Relaxed structures from a DFT study of the aqueous equilibrium [Hg(H2O)6]²⁺ + C2H3O2⁻ ⇌ [Hg(C2H3O2)(H2O)3]⁺ + 3 H2O; ligand, in any protonation state: acetate

They can include metastable forms and fragments. Learned potentials proposed many of the starting structures.

A dissolved species (2 C, 9 H, 1 Hg and 5 O atoms, charge +1, singlet), relaxed in B3LYP-D4 in a continuum of water:
17
pbc="F F F"
Hg 0.511 0.311 0.247
O -1.06 -1.146 0.235
C -1.814 -0.899 -0.797
C -3 -1.817 -0.96
O -1.576 0.032 -1.58
H -3.697 -1.646 -0.124
H -2.672 -2.865 -0.908
H -3.513 -1.624 -1.91
O 1.3 2.182 -0.871
O 2.817 -0.333 0.386
O 0.85 1.664 2.196
H 0.955 2.196 -1.781
H 2.268 2.13 -0.965
H 2.894 -1.302 0.408
H 3.177 -0.034 1.239
H 0.811 1.115 2.997
H 1.749 2.034 2.188

A dissolved species (2 C, 13 H, 1 Hg and 7 O atoms, charge +1, singlet), relaxed in B3LYP-D4 in a continuum of water:
23
pbc="F F F"
Hg 0.002 0.195 -0.868
O -0.327 0.943 1.193
C -0.076 0.162 2.185
C -0.368 0.72 3.559
O 0.357 -1.007 2.061
H -1.377 0.384 3.852
H 0.347 0.321 4.292
H -0.353 1.818 3.562
O -2.136 1.037 -1.801
O -0.985 -2.07 -0.184
O 2.174 -0.905 -0.083
O 0.344 -0.648 -3.019
O 1.225 2.135 -1.801
H -2.802 1.042 -1.094
H -2.47 0.396 -2.45
H -0.54 -1.992 0.687
H -0.505 -2.773 -0.651
H 2.289 -1.741 -0.564
H 1.734 -1.152 0.76
H 1.297 -0.681 -3.213
H 0.045 -1.572 -3.065
H 1.53 2.696 -1.068
H 0.596 2.691 -2.29

A dissolved species (2 C, 11 H, 1 Hg and 6 O atoms, charge +1, singlet), relaxed in B3LYP-D4 in a continuum of water:
20
pbc="F F F"
Hg -0.384 0.464 0.48
O 1.444 -0.388 -0.317
C 1.517 -1.626 -0.686
C 2.86 -2.031 -1.252
O 0.582 -2.445 -0.607
H 3.043 -1.464 -2.179
H 3.658 -1.767 -0.542
H 2.887 -3.106 -1.468
O -1.742 -1.599 0.417
O 0.777 2.625 0.889
O -1.572 1.067 2.382
O -1.929 1.623 -0.972
H -2.418 -1.504 -0.274
H -0.977 -2.066 -0.015
H 0.124 3.345 0.9
H 1.347 2.821 0.127
H -2.417 0.586 2.412
H -1.813 2.009 2.358
H -2.7 1.056 -1.142
H -2.288 2.4 -0.511

A dissolved species (2 C, 7 H, 1 Hg and 4 O atoms, charge +1, singlet), relaxed in B3LYP-D4 in a continuum of water:
14
pbc="F F F"
Hg 0.878 -0.012 -0.973
O 0.544 0.703 0.946
C -0.72 1.032 1.066
C -1.099 1.573 2.419
O -1.516 0.912 0.13
H -0.743 0.895 3.208
H -2.185 1.705 2.488
H -0.598 2.544 2.564
O 0.222 -2.424 -1.097
O 1.44 -0.353 -3.014
H 1.611 -1.3 -3.181
H 0.645 -2.904 -0.365
H 2.252 0.123 -3.274
H -0.73 -2.492 -0.918

A dissolved species with 12 outer waters (2 C, 37 H, 1 Hg and 19 O atoms, charge +1, singlet), relaxed in B3LYP-D4 in a continuum of water:
59
pbc="F F F"
Hg -0.796 0.388 0.333
O -1.622 0.702 2.34
C -1.595 -0.213 3.245
C -2.37 0.098 4.506
O -1.009 -1.311 3.118
H -3.424 -0.17 4.325
H -1.998 -0.499 5.349
H -2.33 1.17 4.742
O -2.993 0.94 -0.869
O -2.086 -2.046 0.573
O 1.148 -1.045 1.435
O 0.012 -0.289 -1.629
O -0.333 2.775 0.279
H -3.722 0.87 -0.19
H -3.174 0.245 -1.522
H -1.597 -2.146 1.412
H -1.57 -2.512 -0.122
H 1.36 -1.863 0.927
H 0.491 -1.293 2.124
H 1.018 -0.198 -1.63
H -0.181 -1.266 -1.695
H 0.621 2.949 0.052
H -0.863 3.117 -0.477
O -4.706 -2.004 1.313
H -3.786 -2.121 0.971
H -5.271 -2.501 0.703
O 3.767 -2.411 -1.802
H 3.697 -2.814 -2.681
H 3.418 -1.492 -1.907
O 1.839 -3.251 -0.103
H 2.087 -4.078 0.337
H 2.591 -3.022 -0.713
O 2.279 3.18 -0.256
H 2.64 2.376 0.181
H 2.353 2.998 -1.219
O -0.298 1.834 -3.494
H -0.305 1.022 -2.946
H -0.909 2.441 -3.021
O -4.864 0.701 1.03
H -5.755 0.958 0.748
H -4.902 -0.282 1.153
O -0.454 -2.918 -1.456
H -0.607 -3.536 -2.186
H 0.392 -3.194 -1.015
O 2.285 2.463 -2.963
H 1.34 2.323 -3.241
H 2.738 2.877 -3.712
O -2.022 3.268 -1.85
H -2.642 3.995 -2.011
H -2.561 2.498 -1.543
O 2.62 0.053 -1.694
H 2.874 0.332 -0.777
H 2.67 0.871 -2.241
O 3.085 0.788 0.881
H 3.956 0.532 1.264
H 2.415 0.167 1.25
O 5.576 0.132 1.869
H 5.828 -0.784 1.669
H 5.643 0.197 2.835

A dissolved species with 12 outer waters (2 C, 33 H, 1 Hg and 17 O atoms, charge +1, singlet), relaxed in B3LYP-D4 in a continuum of water:
53
pbc="F F F"
Hg -1.27 0.479 0.021
O -2.743 -1.102 -0.193
C -3.632 -0.91 -1.125
C -4.681 -1.987 -1.229
O -3.605 0.072 -1.881
H -5.141 -2.157 -0.245
H -4.189 -2.927 -1.529
H -5.446 -1.719 -1.968
O -0.456 2.038 -1.416
O 0.67 -0.995 0.265
O -0.887 1.699 1.91
H -0.635 1.632 -2.3
H 0.539 2.089 -1.299
H 0.28 -1.876 0.072
H 1.011 -0.987 1.196
H -0.993 1.013 2.633
H 0.091 1.904 1.892
O 2.153 2.073 -0.942
H 2.43 1.196 -1.3
H 2.709 2.758 -1.385
O -0.764 -3.069 -0.906
H -1.57 -2.556 -0.704
H -0.416 -2.667 -1.743
O 3.658 4.012 -2.184
H 3.281 4.897 -2.059
H 4.559 4.08 -1.829
O 1.77 2.017 1.774
H 2.204 2.784 2.218
H 1.995 2.074 0.813
O 0.238 -1.764 -3.115
H -0.342 -0.99 -3.297
H 1.063 -1.369 -2.761
O -0.463 -4.239 1.606
H -0.411 -3.94 0.673
H 0.406 -4.031 1.982
O -1.357 0.522 -3.484
H -2.208 0.376 -3.013
H -1.593 0.826 -4.374
O 2.415 -0.539 -1.742
H 3.249 -1.025 -1.655
H 1.884 -0.765 -0.936
O 1.639 -0.52 2.736
H 1.838 0.416 2.476
H 2.472 -0.903 3.049
O -2.368 -2.312 2.344
H -2.624 -1.961 1.468
H -1.702 -3.01 2.142
O -0.99 -0.32 3.664
H -1.489 -1.038 3.198
H -0.045 -0.526 3.5
O 2.927 4.119 3.121
H 3.895 4.14 3.055
H 2.644 4.99 2.802
